Relaxed structures from a DFT study of a C dangling bond (backed by three Si) near the interface of SiO2 on the polar faces of 4H-SiC (model 2)

They can include metastable forms and reference structures, such as a clean host or a free molecule. Learned potentials proposed many of the starting structures, and made any amorphous part.

A reaction's end (C91H9O62Si119, net moment 1 μB), relaxed in r2SCAN:
281
Lattice="11.0972 0 0 -0.4268 11.089 0 -0.5752 0.4311 25.8088" pbc="T T T"
C 1.587 0.621 0.676
C 9.68 1.319 0.66
C 3.687 2.869 0.697
C 8.817 4.262 0.73
C 5.818 5.071 0.703
C 2.792 5.801 0.72
C 7.071 10.176 0.679
C 4.12 10.985 0.69
C 6.685 2.064 0.766
C 0.702 3.563 0.805
C -0.187 6.509 0.772
C 7.956 7.255 0.767
C 4.962 7.996 0.753
C 1.959 8.738 0.771
C 10.098 9.476 0.774
Si 3.264 1.136 1.337
Si 0.283 1.825 1.343
Si 8.394 2.544 1.343
Si 5.4 3.312 1.317
Si 7.547 5.526 1.34
Si 4.509 6.289 1.343
Si 3.68 9.229 1.306
Si 0.707 9.99 1.338
Si 8.807 10.698 1.296
Si 6.253 0.354 1.353
Si 2.403 4.074 1.378
Si 10.507 4.781 1.4
Si 1.526 7.025 1.379
Si 9.652 7.757 1.373
Si 6.661 8.461 1.367
C 6.247 0.352 3.24
C 3.264 1.113 3.231
C 0.272 1.83 3.238
C 8.389 2.564 3.237
C 5.398 3.327 3.219
C 7.528 5.525 3.238
C 4.528 6.274 3.238
C 3.684 9.248 3.217
C 0.698 9.988 3.235
C 8.789 10.706 3.209
C 2.406 4.062 3.26
C 10.511 4.791 3.276
C 1.545 7.019 3.262
C 9.658 7.753 3.26
C 6.67 8.485 3.254
Si 1.554 0.611 3.871
Si 9.661 1.335 3.86
Si 6.675 2.086 3.856
Si 3.692 2.834 3.871
Si 0.697 3.558 3.884
Si 8.802 4.29 3.876
Si 5.816 5.044 3.861
Si 2.827 5.785 3.881
Si -0.159 6.524 3.887
Si 7.952 7.254 3.872
Si 4.956 8.004 3.858
Si 1.975 8.754 3.861
Si 10.085 9.485 3.856
Si 7.096 10.212 3.864
Si 4.11 10.962 3.861
C 9.665 1.344 5.748
C 6.668 2.092 5.746
C 4.954 7.999 5.744
C 1.974 8.748 5.75
C 10.089 9.486 5.745
C 7.1 10.222 5.747
C 4.106 10.964 5.749
C 1.553 0.614 5.762
C 3.687 2.828 5.763
C 0.698 3.561 5.772
C 8.802 4.293 5.761
C 5.814 5.039 5.75
C 2.827 5.779 5.763
C -0.153 6.52 5.767
C 7.954 7.252 5.755
Si 10.941 0.117 6.393
Si 7.955 0.867 6.372
Si 4.967 1.597 6.394
Si 1.98 2.334 6.404
Si 10.087 3.067 6.399
Si 7.094 3.813 6.396
Si 4.109 4.554 6.401
Si 1.124 5.288 6.407
Si 9.241 6.016 6.384
Si 6.239 6.763 6.373
Si 3.242 7.506 6.377
Si 0.268 8.25 6.389
Si 8.384 8.986 6.368
Si 5.385 9.727 6.368
Si 2.402 10.469 6.393
C 8.384 8.986 8.25
C 7.957 0.881 8.255
C 4.968 1.598 8.295
C 1.979 2.335 8.303
C 10.089 3.07 8.299
C 7.094 3.818 8.298
C 4.107 4.556 8.302
C 1.126 5.287 8.307
C 9.253 6.008 8.266
C 6.24 6.761 8.26
C 3.23 7.501 8.259
C 0.267 8.247 8.287
C 5.384 9.724 8.252
C 2.4 10.469 8.291
C -0.587 11.205 8.292
Si 7.973 7.24 8.84
Si 4.933 7.985 8.848
Si 7.104 10.243 8.832
Si 1.544 0.611 8.926
Si 9.659 1.351 8.923
Si 6.677 2.094 8.925
Si 3.687 2.83 8.931
Si 0.698 3.565 8.937
Si 8.807 4.299 8.927
Si 5.811 5.049 8.928
Si 2.828 5.788 8.938
Si -0.152 6.522 8.927
Si 1.973 8.741 8.913
Si 10.082 9.475 8.908
Si 4.115 10.955 8.905
C 7.981 7.231 10.686
C 4.923 7.973 10.701
C 7.108 10.249 10.676
C 1.54 0.614 10.82
C 9.657 1.347 10.825
C 6.683 2.09 10.829
C 3.688 2.831 10.824
C 0.696 3.57 10.833
C 8.802 4.302 10.827
C 5.808 5.046 10.835
C 2.826 5.794 10.848
C -0.15 6.527 10.83
C 1.981 8.746 10.804
C 10.083 9.471 10.803
C 4.121 10.952 10.795
Si 6.67 8.487 11.12
Si 6.27 0.344 11.411
Si 3.26 1.095 11.428
Si 7.521 5.56 11.426
Si 9.637 7.743 11.427
Si 3.706 9.214 11.416
Si 0.7 9.967 11.44
Si 8.784 10.696 11.41
Si 0.259 1.852 11.476
Si 8.389 2.577 11.489
Si 5.397 3.31 11.477
Si 2.405 4.064 11.476
Si 10.507 4.803 11.461
Si 4.535 6.288 11.479
Si 1.555 7.044 11.486
C 6.665 8.476 12.846
C 6.298 0.313 13.321
C 3.269 1.083 13.311
C 7.505 5.592 13.325
C 3.753 9.21 13.324
C 0.703 9.965 13.337
C 8.766 10.66 13.308
C 0.243 1.862 13.402
C 8.401 2.578 13.433
C 5.405 3.286 13.401
C 2.409 4.069 13.378
C 10.495 4.817 13.352
C 1.554 7.083 13.41
C 9.605 7.743 13.36
C 4.547 6.298 13.468
Si 7.045 9.973 13.842
Si 1.543 0.614 13.926
Si 7.777 7.426 13.86
Si 5.202 8.066 13.885
Si 10.074 9.454 13.884
Si 4.162 10.946 13.858
Si 9.647 1.26 14.017
Si 6.701 2.021 13.999
Si 3.673 2.794 13.962
Si 0.679 3.607 14.008
Si 8.78 4.368 13.976
Si 5.839 5.037 13.974
Si 2.801 5.812 14.047
Si -0.181 6.547 13.969
Si 2.049 8.83 14.029
C 6.681 8.503 15.165
H 1.513 0.614 15.393
O 9.978 9.426 15.517
O 4.256 10.892 15.488
O 9.718 0.907 15.648
O 6.765 1.883 15.631
O 3.599 2.67 15.587
O 8.625 4.525 15.617
O 6.016 5.033 15.611
O -0.057 6.419 15.607
O 0.687 3.874 15.652
O 2.502 5.759 15.689
O 2.232 9.225 15.667
Si 1.008 5.369 16.272
H 6.698 8.517 16.25
Si 3.177 10.269 16.521
Si 9.596 10.624 16.507
Si 7.327 4.825 16.552
Si 3.573 2.035 17.063
O 2.925 0.527 17.168
Si 6.594 2.12 17.221
O 7.542 6.087 17.517
O 8.331 10.205 17.453
O -0.243 10.797 17.501
O 5.065 1.914 17.649
O 7.057 3.618 17.567
O 4.039 9.544 17.67
O 0.838 5.492 17.868
O 2.774 3.095 17.994
O 7.506 1.218 18.164
O 5.792 7.719 18.462
Si 7.927 11.095 18.757
O 0.747 1.828 18.869
Si 6.912 6.644 18.891
Si 4.492 8.576 18.858
Si 0.174 0.366 18.968
O 3.281 7.552 19.088
Si 1.932 2.778 19.338
O 9.733 0.455 19.473
Si 0.55 5.414 19.464
O 8.103 7.458 19.591
O 6.342 5.495 19.914
O 10.113 5.773 19.869
O -0.5 8.363 19.929
O 7.061 10.385 19.909
O 1.103 3.998 19.969
O 0.68 10.651 20.022
O 3.78 5.242 20.3
Si 9.508 7.22 20.314
O 4.763 9.337 20.267
O 5.313 0.804 20.367
O 2.93 2.113 20.413
O 1.412 6.442 20.359
Si 2.994 6.647 20.381
Si 5.697 10.56 20.758
Si 5.228 4.841 20.905
Si 0.196 9.433 20.941
Si 4.356 1.859 21.117
O 5.23 3.233 21.084
O 3.495 7.388 21.722
O 1.397 8.855 21.833
O 9.186 7.445 21.894
O 10.137 9.898 21.983
H 0.009 4.047 22.349
O 6.029 10.617 22.348
O 5.374 5.432 22.413
O 3.989 1.209 22.561
Si 2.704 8.419 22.664
Si 9.349 8.77 22.821
O 3.547 9.725 23.095
O 8.002 9.393 23.413
Si 6.995 10.639 23.643
Si 3.097 11.184 23.629
O 8.141 0.997 23.776
Si 5.501 4.708 23.846
O 1.481 11.06 23.866
O 4.58 3.373 24.038
O 7.016 4.197 23.962
O -0.425 1.145 24.088
O 1.893 2.493 24.129
O 2.7 4.937 24.062
O 2.445 7.637 24.051
O 10.232 8.309 24.098
O 9.354 3.372 24.214
O 0.449 6.028 24.239
O 8.959 6.013 24.214
Si 1.09 1.158 24.626
Si 9.281 1.799 24.604
Si 3.07 3.468 24.658
Si 8.385 4.584 24.698
Si 1.993 6.228 24.694
Si 10.254 6.832 24.754
O 4.149 0.555 25.055
O 5.218 5.774 25.055
O 6.236 10.376 25.05
H 6.105 2.439 25.482
H 0.125 4.015 25.52
H 7.36 7.712 25.48
H 4.423 8.414 25.467
H 1.349 9.155 25.486
H 9.548 9.864 25.491

A reaction's end (C91H9O62Si119, net moment 1 μB), relaxed in r2SCAN:
281
Lattice="11.0972 0 0 -0.4268 11.089 0 -0.5752 0.4311 25.8088" pbc="T T T"
C 1.585 0.621 0.672
C 9.674 1.317 0.662
C 3.686 2.87 0.693
C 8.809 4.266 0.735
C 5.816 5.072 0.702
C 2.789 5.803 0.717
C 4.958 7.998 0.749
C 7.068 10.177 0.678
C 4.117 10.987 0.688
C 6.683 2.066 0.766
C -0.192 6.514 0.774
C 7.951 7.257 0.768
C 1.956 8.738 0.769
C 10.095 9.478 0.772
C 0.693 3.565 0.951
Si 3.261 1.139 1.334
Si 0.276 1.813 1.335
Si 8.391 2.545 1.345
Si 5.398 3.314 1.316
Si 7.54 5.529 1.343
Si 4.506 6.292 1.339
Si 3.676 9.23 1.304
Si 0.704 9.99 1.335
Si 8.802 10.697 1.298
Si 6.25 0.356 1.351
Si 2.411 4.079 1.371
Si 10.491 4.794 1.403
Si 1.521 7.025 1.378
Si 9.647 7.761 1.373
Si 6.657 8.464 1.365
C 6.244 0.354 3.239
C 3.261 1.115 3.229
C 0.268 1.826 3.243
C 8.386 2.566 3.239
C 5.396 3.328 3.218
C 7.523 5.528 3.24
C 4.525 6.276 3.235
C 3.681 9.25 3.215
C 0.695 9.988 3.233
C 8.786 10.707 3.209
C 2.409 4.065 3.265
C 10.502 4.8 3.287
C 1.542 7.02 3.261
C 9.654 7.757 3.26
C 6.667 8.488 3.252
Si 1.554 0.61 3.87
Si 9.656 1.335 3.861
Si 6.672 2.087 3.856
Si 3.692 2.835 3.871
Si 0.694 3.56 3.876
Si 8.795 4.293 3.879
Si 5.812 5.046 3.861
Si 2.826 5.79 3.88
Si -0.163 6.53 3.889
Si 7.949 7.257 3.872
Si 4.953 8.006 3.856
Si 1.973 8.756 3.86
Si 10.083 9.488 3.856
Si 7.093 10.213 3.863
Si 4.107 10.963 3.859
C 9.663 1.346 5.748
C 6.666 2.093 5.745
C 5.811 5.041 5.749
C 4.952 8.001 5.742
C 1.972 8.75 5.748
C 10.088 9.488 5.744
C 7.098 10.224 5.746
C 4.104 10.966 5.747
C 1.551 0.615 5.761
C 3.686 2.83 5.762
C 0.696 3.563 5.768
C 8.799 4.295 5.763
C 2.825 5.781 5.762
C -0.155 6.524 5.768
C 7.952 7.254 5.754
Si 10.939 0.118 6.392
Si 7.952 0.868 6.371
Si 4.965 1.598 6.393
Si 1.978 2.336 6.402
Si 10.086 3.069 6.397
Si 7.091 3.814 6.396
Si 4.107 4.556 6.399
Si 1.122 5.29 6.404
Si 9.239 6.018 6.383
Si 6.237 6.765 6.372
Si 3.24 7.509 6.376
Si 0.267 8.253 6.389
Si 8.382 8.988 6.367
Si 5.383 9.729 6.366
Si 2.401 10.47 6.392
C 8.383 8.988 8.248
C 7.956 0.883 8.254
C 4.967 1.6 8.293
C 1.978 2.337 8.301
C 10.089 3.072 8.298
C 7.093 3.819 8.297
C 4.105 4.557 8.3
C 1.125 5.289 8.305
C 9.252 6.01 8.264
C 6.239 6.762 8.258
C 3.229 7.503 8.257
C 0.266 8.25 8.286
C 5.383 9.726 8.25
C 2.399 10.471 8.289
C -0.588 11.207 8.291
Si 7.972 7.242 8.838
Si 4.932 7.987 8.846
Si 7.103 10.245 8.83
Si 1.543 0.613 8.924
Si 9.658 1.353 8.922
Si 6.676 2.095 8.923
Si 3.686 2.832 8.929
Si 0.697 3.566 8.935
Si 8.806 4.301 8.925
Si 5.81 5.051 8.927
Si 2.826 5.79 8.935
Si -0.153 6.523 8.925
Si 1.972 8.742 8.911
Si 10.081 9.477 8.907
Si 4.114 10.956 8.903
C 7.981 7.233 10.684
C 4.923 7.975 10.698
C 7.108 10.251 10.674
C 1.54 0.615 10.818
C 9.657 1.349 10.823
C 6.683 2.091 10.826
C 3.688 2.833 10.822
C 0.696 3.571 10.83
C 8.801 4.303 10.824
C 5.808 5.047 10.832
C 2.826 5.796 10.845
C -0.15 6.529 10.827
C 1.981 8.747 10.802
C 10.082 9.473 10.8
C 4.121 10.953 10.793
Si 6.67 8.488 11.118
Si 6.27 0.345 11.409
Si 3.26 1.096 11.425
Si 7.521 5.562 11.424
Si 9.637 7.744 11.424
Si 3.706 9.216 11.413
Si 0.699 9.969 11.438
Si 8.784 10.698 11.408
Si 0.259 1.853 11.474
Si 8.39 2.579 11.487
Si 5.398 3.311 11.474
Si 2.405 4.066 11.473
Si 10.506 4.804 11.458
Si 4.536 6.29 11.476
Si 1.555 7.045 11.482
C 6.666 8.478 12.844
C 6.299 0.314 13.319
C 3.27 1.083 13.308
C 10.495 4.819 13.349
C 7.506 5.594 13.323
C 3.754 9.211 13.32
C 0.703 9.967 13.335
C 8.766 10.662 13.306
C 0.244 1.864 13.4
C 8.402 2.58 13.43
C 5.407 3.288 13.397
C 2.41 4.07 13.375
C 1.554 7.085 13.404
C 9.605 7.745 13.356
C 4.548 6.3 13.463
Si 7.046 9.974 13.84
Si 1.544 0.616 13.924
Si 7.777 7.427 13.858
Si 5.202 8.067 13.882
Si 10.074 9.455 13.881
Si 4.163 10.946 13.855
Si 9.648 1.262 14.014
Si 6.702 2.022 13.996
Si 3.676 2.795 13.957
Si 0.68 3.61 14.006
Si 8.78 4.369 13.974
Si 5.84 5.038 13.971
Si 2.803 5.814 14.041
Si -0.181 6.55 13.963
Si 2.049 8.83 14.025
C 6.681 8.504 15.163
H 1.514 0.615 15.391
O 9.978 9.427 15.513
O 4.259 10.888 15.486
O 9.719 0.908 15.645
O 6.77 1.883 15.627
O 3.609 2.666 15.581
O 8.624 4.525 15.615
O 6.015 5.037 15.607
O -0.056 6.426 15.6
O 0.69 3.882 15.651
O 2.507 5.766 15.683
O 2.233 9.222 15.664
H 6.698 8.518 16.248
Si 1.012 5.379 16.265
Si 7.326 4.827 16.549
Si 3.18 10.264 16.519
Si 9.598 10.625 16.504
Si 3.582 2.027 17.055
O 2.928 0.522 17.163
Si 6.6 2.119 17.217
O 7.544 6.086 17.515
O 8.334 10.206 17.451
O -0.239 10.797 17.495
O 5.073 1.898 17.644
O 7.051 3.619 17.563
O 4.039 9.538 17.669
O 0.847 5.516 17.86
O 2.788 3.092 17.981
O 7.519 1.224 18.162
O 5.794 7.716 18.462
Si 7.934 11.098 18.756
O 0.755 1.828 18.86
Si 6.915 6.642 18.89
Si 4.495 8.574 18.86
Si 0.181 0.367 18.962
O 3.285 7.551 19.096
Si 1.944 2.778 19.323
O 9.741 0.456 19.47
Si 0.559 5.426 19.454
O 8.107 7.457 19.589
O 1.12 4.006 19.936
O 6.347 5.492 19.912
O 10.122 5.777 19.861
O -0.496 8.366 19.924
O 7.067 10.387 19.907
O 0.686 10.653 20.016
O 3.787 5.242 20.306
Si 9.513 7.222 20.31
O 4.77 9.336 20.267
O 5.319 0.803 20.367
O 2.936 2.115 20.406
O 1.418 6.442 20.367
Si 3 6.646 20.39
Si 5.704 10.56 20.758
Si 5.236 4.838 20.906
Si 0.203 9.435 20.935
Si 4.359 1.857 21.116
O 5.234 3.229 21.086
O 3.501 7.384 21.733
O 1.41 8.861 21.819
O 9.19 7.447 21.89
H 0.167 3.777 21.992
O 10.149 9.897 21.983
O 6.038 10.613 22.347
O 5.389 5.427 22.415
O 3.988 1.2 22.556
H -0.149 4.014 22.618
Si 2.702 8.415 22.667
Si 9.361 8.77 22.821
O 3.547 9.716 23.11
O 8.019 9.403 23.419
Si 7.004 10.644 23.643
Si 3.095 11.181 23.63
O 8.141 1.007 23.776
Si 5.508 4.701 23.847
O 1.479 11.059 23.866
O 4.58 3.37 24.036
O 7.021 4.183 23.968
O 2.409 7.629 24.045
O -0.427 1.141 24.088
O 1.899 2.49 24.126
O 2.708 4.94 24.057
O 10.246 8.296 24.092
O 9.369 3.38 24.246
O 8.944 6.019 24.217
O 0.433 5.989 24.262
Si 1.088 1.161 24.621
Si 9.284 1.804 24.608
Si 3.069 3.469 24.653
Si 8.386 4.585 24.707
Si 1.978 6.215 24.692
Si 10.249 6.822 24.756
O 6.241 10.378 25.048
O 4.149 0.556 25.054
O 5.226 5.771 25.053
H 6.105 2.44 25.482
H 7.356 7.711 25.48
H 4.42 8.418 25.463
H 1.345 9.154 25.484
H 9.543 9.865 25.489

A reaction's end (C91H9O62Si119, net moment 1 μB), relaxed in r2SCAN:
281
Lattice="11.0972 0 0 -0.4268 11.089 0 -0.5752 0.4311 25.8088" pbc="T T T"
C 1.6 0.628 0.676
C 9.694 1.328 0.658
C 3.7 2.875 0.697
C 8.831 4.268 0.727
C 5.832 5.077 0.702
C 2.805 5.807 0.718
C 7.084 10.184 0.679
C 4.134 10.992 0.69
C 6.698 2.071 0.766
C 0.716 3.57 0.806
C -0.173 6.516 0.77
C 7.969 7.262 0.766
C 4.975 8.003 0.752
C 1.972 8.745 0.77
C 10.112 9.484 0.773
Si 3.278 1.143 1.337
Si 0.297 1.833 1.343
Si 8.407 2.551 1.342
Si 5.413 3.319 1.317
Si 7.561 5.533 1.339
Si 4.522 6.296 1.341
Si 3.693 9.235 1.306
Si 0.72 9.997 1.337
Si 8.821 10.706 1.295
Si 6.266 0.361 1.353
Si 2.416 4.08 1.378
Si 10.52 4.788 1.399
Si 1.539 7.031 1.378
Si 9.666 7.764 1.371
Si 6.675 8.469 1.366
C 6.26 0.359 3.24
C 3.277 1.12 3.231
C 0.285 1.837 3.238
C 8.402 2.571 3.236
C 5.411 3.334 3.219
C 7.541 5.532 3.237
C 4.541 6.281 3.237
C 3.697 9.255 3.217
C 0.711 9.994 3.235
C 8.803 10.713 3.208
C 2.419 4.069 3.26
C 10.524 4.798 3.276
C 1.558 7.025 3.261
C 9.671 7.76 3.259
C 6.683 8.492 3.253
Si 1.568 0.618 3.871
Si 9.674 1.342 3.86
Si 6.688 2.093 3.856
Si 3.706 2.841 3.871
Si 0.71 3.565 3.884
Si 8.815 4.297 3.876
Si 5.829 5.051 3.861
Si 2.84 5.792 3.881
Si -0.146 6.531 3.886
Si 7.965 7.261 3.872
Si 4.969 8.011 3.857
Si 1.988 8.761 3.861
Si 10.098 9.492 3.855
Si 7.11 10.219 3.864
Si 4.123 10.969 3.861
C 9.678 1.351 5.748
C 6.681 2.099 5.746
C 4.967 8.006 5.744
C 1.987 8.755 5.75
C 10.102 9.492 5.745
C 7.113 10.229 5.747
C 4.119 10.971 5.749
C 1.566 0.621 5.762
C 3.7 2.836 5.763
C 0.711 3.568 5.772
C 8.815 4.3 5.761
C 5.827 5.046 5.75
C 2.84 5.786 5.763
C -0.14 6.528 5.767
C 7.967 7.259 5.754
Si -0.144 0.123 6.393
Si 7.968 0.874 6.372
Si 4.98 1.604 6.394
Si 1.993 2.341 6.404
Si 10.1 3.074 6.399
Si 7.107 3.82 6.396
Si 4.122 4.561 6.401
Si 1.137 5.295 6.407
Si 9.254 6.023 6.384
Si 6.252 6.77 6.373
Si 3.255 7.513 6.377
Si 0.281 8.257 6.389
Si 8.397 8.993 6.368
Si 5.398 9.734 6.368
Si 2.415 10.476 6.393
C 8.397 8.993 8.25
C 7.97 0.888 8.256
C 4.981 1.605 8.295
C 1.992 2.342 8.303
C 10.102 3.077 8.3
C 7.107 3.825 8.299
C 4.119 4.563 8.302
C 1.139 5.294 8.308
C 9.266 6.015 8.266
C 6.253 6.768 8.26
C 3.243 7.508 8.259
C 0.28 8.254 8.287
C 5.397 9.731 8.252
C 2.413 10.476 8.291
C -0.574 11.213 8.292
Si 7.986 7.247 8.84
Si 4.946 7.992 8.848
Si 7.117 10.25 8.832
Si 1.557 0.618 8.926
Si 9.671 1.358 8.923
Si 6.69 2.101 8.925
Si 3.7 2.837 8.931
Si 0.711 3.572 8.937
Si 8.819 4.306 8.927
Si 5.824 5.056 8.929
Si 2.84 5.795 8.938
Si -0.139 6.529 8.927
Si 1.986 8.747 8.914
Si 10.095 9.482 8.909
Si 4.127 10.962 8.906
C 7.994 7.238 10.687
C 4.936 7.98 10.701
C 7.121 10.256 10.677
C 1.552 0.621 10.821
C 9.669 1.354 10.825
C 6.695 2.097 10.829
C 3.7 2.838 10.825
C 0.708 3.577 10.833
C 8.814 4.309 10.827
C 5.82 5.053 10.835
C 2.839 5.801 10.849
C -0.137 6.534 10.831
C 1.994 8.752 10.805
C 10.095 9.478 10.803
C 4.134 10.959 10.796
Si 6.682 8.494 11.121
Si 6.283 0.35 11.412
Si 3.273 1.103 11.429
Si 7.534 5.567 11.427
Si 9.65 7.749 11.428
Si 3.718 9.222 11.417
Si 0.712 9.974 11.441
Si 8.797 10.703 11.41
Si 0.271 1.859 11.476
Si 8.402 2.584 11.49
Si 5.41 3.317 11.478
Si 2.417 4.072 11.477
Si 10.519 4.81 11.462
Si 4.548 6.295 11.48
Si 1.568 7.051 11.488
C 6.678 8.483 12.847
C 6.31 0.32 13.322
C 3.281 1.09 13.312
C 7.517 5.599 13.326
C 3.766 9.218 13.325
C 0.715 9.972 13.338
C 8.778 10.667 13.309
C 0.255 1.869 13.402
C 8.413 2.586 13.434
C 5.416 3.293 13.402
C 2.421 4.076 13.379
C 10.507 4.824 13.353
C 1.566 7.09 13.412
C 9.618 7.749 13.362
C 4.559 6.305 13.47
Si 7.057 9.98 13.843
Si 1.555 0.621 13.927
Si 7.789 7.433 13.861
Si 5.214 8.073 13.886
Si 10.086 9.461 13.885
Si 4.175 10.954 13.859
Si 9.659 1.267 14.016
Si 6.713 2.029 14
Si 3.685 2.802 13.965
Si 0.691 3.613 14.008
Si 8.792 4.375 13.976
Si 5.851 5.043 13.975
Si 2.812 5.818 14.05
Si -0.169 6.554 13.972
Si 2.061 8.838 14.03
C 6.693 8.51 15.166
H 1.524 0.621 15.393
O 9.99 9.434 15.517
O 4.268 10.902 15.49
O 9.728 0.915 15.648
O 6.774 1.892 15.632
O 3.607 2.68 15.59
O 8.638 4.533 15.618
O 6.028 5.038 15.612
O -0.045 6.424 15.61
O 0.698 3.878 15.653
O 2.513 5.764 15.693
O 2.244 9.235 15.668
Si 1.019 5.372 16.275
H 6.71 8.524 16.251
Si 3.19 10.28 16.523
Si 9.608 10.632 16.506
Si 7.341 4.832 16.552
Si 3.581 2.047 17.067
O 2.938 0.536 17.171
Si 6.604 2.129 17.222
O 7.553 6.094 17.516
O 8.343 10.212 17.452
O -0.231 10.807 17.499
O 7.073 3.624 17.569
O 5.075 1.929 17.651
O 4.052 9.554 17.672
O 0.847 5.487 17.873
O 2.781 3.105 18
O 7.514 1.221 18.163
O 5.803 7.726 18.463
Si 7.938 11.102 18.757
O 0.754 1.838 18.87
Si 6.924 6.651 18.891
Si 4.504 8.585 18.86
Si 0.186 0.374 18.967
O 3.292 7.563 19.089
Si 1.94 2.787 19.346
O 9.745 0.46 19.472
Si 0.561 5.416 19.47
O 8.116 7.465 19.59
O 6.355 5.501 19.913
O 10.125 5.779 19.877
O -0.487 8.369 19.929
O 7.073 10.389 19.908
O 1.109 4.001 19.988
O 0.693 10.658 20.019
O 3.794 5.251 20.297
Si 9.52 7.228 20.315
O 4.775 9.344 20.269
O 5.324 0.81 20.366
O 2.939 2.116 20.416
O 1.425 6.449 20.359
Si 3.006 6.656 20.38
Si 5.711 10.568 20.759
Si 5.24 4.848 20.903
Si 0.21 9.441 20.939
Si 4.366 1.864 21.117
H 8.088 2.436 21.077
O 5.236 3.239 21.082
O 3.508 7.393 21.723
O 1.413 8.864 21.829
O 9.196 7.455 21.894
O 10.153 9.906 21.983
O 6.043 10.625 22.348
O 5.389 5.437 22.413
O 4.003 1.213 22.561
Si 2.717 8.425 22.663
Si 9.364 8.78 22.821
O 3.561 9.729 23.098
O 8.019 9.406 23.416
Si 7.01 10.649 23.643
Si 3.111 11.19 23.63
O 8.154 1.008 23.777
Si 5.516 4.712 23.846
O 1.494 11.066 23.866
O 4.593 3.378 24.037
O 7.031 4.2 23.96
O 2.451 7.642 24.049
O -0.411 1.151 24.087
O 1.905 2.502 24.128
O 2.715 4.944 24.061
O 10.249 8.315 24.096
O 9.376 3.382 24.206
O 0.46 6.027 24.235
O 8.97 6.022 24.213
Si 1.104 1.165 24.625
Si 9.297 1.81 24.601
Si 3.084 3.474 24.657
Si 8.401 4.59 24.694
Si 2.003 6.232 24.692
Si 10.268 6.837 24.752
O 6.249 10.386 25.05
O 4.161 0.562 25.056
O 5.234 5.779 25.053
H 6.118 2.445 25.482
H 0.138 4.022 25.52
H 7.373 7.719 25.479
H 4.436 8.422 25.466
H 1.362 9.162 25.486
H 9.562 9.871 25.49
